Relaxed surfaces of NbKS2 (R3m)

Miller indices refer to the conventional cell with roughly a = 3.5 Å, c = 23.2 Å. A slab's termination, or an adsorbate's site, needn't be the most stable one. Unless it was free, the lattice is the bulk crystal's, which may come from another functional.

A (0001) slab (4 K, 4 Nb and 8 S atoms), relaxed in r2SCAN with the first 6 atoms held:
16
Lattice="3.4705 0 0 0 6.0111 0 0 0 30.9932" pbc="T T F"
S 1.735 1.002 13.199
S 0 4.007 13.199
K 0 2.004 15.497
K 1.735 5.009 15.497
S 0 0 17.854
S 1.735 3.006 17.854
K 0 0.024 7.941
S 0 3.996 10.146
S 1.735 1.011 10.166
Nb 1.735 3.016 11.669
Nb 0 6.001 11.677
Nb 0 2.011 19.397
Nb 1.735 5.002 19.382
S 1.735 3.031 20.912
S 0 5.985 20.89
K 1.735 0.987 23.031

A (11-20) slab (7 K, 7 Nb and 14 S atoms), relaxed in r2SCAN:
28
Lattice="6.0111 0 0 2.0037 7.7166 0 0 0 25.9715" pbc="T T F"
K 2.513 1.114 5.814
S 5.516 1.676 6.276
S 5.676 6.571 7.699
Nb 5.483 0.294 8.149
K 4.662 3.817 8.541
S 0.973 1.77 9.479
S 2.871 6.416 9.481
Nb 2.99 0.148 9.685
K 1.881 4.071 11.086
S 3.948 1.793 11.236
Nb 5.901 0.209 11.281
S 5.906 6.374 11.334
Nb 2.89 0.255 12.986
S 0.894 1.778 12.986
K 4.871 4.035 12.986
S 2.897 6.397 12.986
S 5.906 6.374 14.638
Nb 5.901 0.209 14.69
S 3.948 1.793 14.735
K 1.881 4.071 14.886
Nb 2.99 0.148 16.287
S 0.973 1.77 16.492
S 2.871 6.416 16.49
K 4.662 3.817 17.43
Nb 5.483 0.294 17.823
S 5.676 6.571 18.272
S 5.516 1.676 19.696
K 2.513 1.114 20.157

A (0001) slab (2 K, 2 Nb and 4 S atoms), relaxed in r2SCAN with the first 3 atoms held:
8
Lattice="3.4705 0 0 -1.7352 3.0055 0 0 0 28.6361" pbc="T T F"
K 1.735 1.002 13.14
S 0 2.004 15.497
Nb 1.735 1.002 17.031
S 0 0 7.848
Nb 0 2.004 9.327
S 0 0 10.871
S 0 2.004 18.562
K 0 0 20.813

A (0 1 -1 11) slab (7 K, 7 Nb and 14 S atoms), relaxed in r2SCAN with the first 10 atoms held:
28
Lattice="3.4705 0 0 1.7352 13.4534 0 0 0 26.6881" pbc="T T F"
Nb 3.47 1.146 11.336
K 1.735 7.443 11.596
S 1.735 2.843 12.012
S 3.47 9.616 12.952
Nb 3.47 12.138 13.06
K 3.47 4.981 13.32
S 3.47 0.381 13.736
S 1.735 7.154 14.676
Nb 1.735 9.676 14.784
K 1.735 2.519 15.043
K 3.47 0.841 7.13
S 3.47 3.683 7.733
Nb 3.47 6.021 8.284
S 1.735 7.767 8.31
S 1.735 1.063 9.513
K 3.47 10.223 9.484
Nb 1.735 3.597 9.613
S 3.47 5.226 10.464
S 1.735 12.087 11.23
S 3.47 11.371 15.475
S 3.47 4.735 16.188
Nb 3.47 7.218 16.492
S 1.735 8.913 17.196
K 1.735 13.359 17.175
Nb 1.735 4.71 17.918
S 1.735 2.446 18.264
S 3.47 6.221 18.911
K 3.47 9.088 19.665

A (01-12) slab (5 K, 5 Nb and 10 S atoms), relaxed in r2SCAN with the first 6 atoms held:
20
Lattice="3.4705 0 0 0 7.9725 0 0 0 28.5517" pbc="T T F"
Nb 0 6.467 12.045
S 0 4.477 13.598
K 1.735 1.944 13.975
S 0 7.441 14.368
Nb 1.735 5.711 14.954
S 1.735 3.722 16.507
K 1.735 3.173 7.329
S 0 5.64 7.979
S 0 0.757 8.396
Nb 1.735 7.038 9.138
K 0 2.702 10.719
S 1.735 5.197 10.789
S 1.735 0.207 11.399
K 0 1.136 17.032
S 1.735 6.676 17.269
Nb 0 4.975 17.868
S 0 2.962 19.462
S 0 6.161 20.187
Nb 1.735 4.435 20.426
K 1.735 0.65 20.752
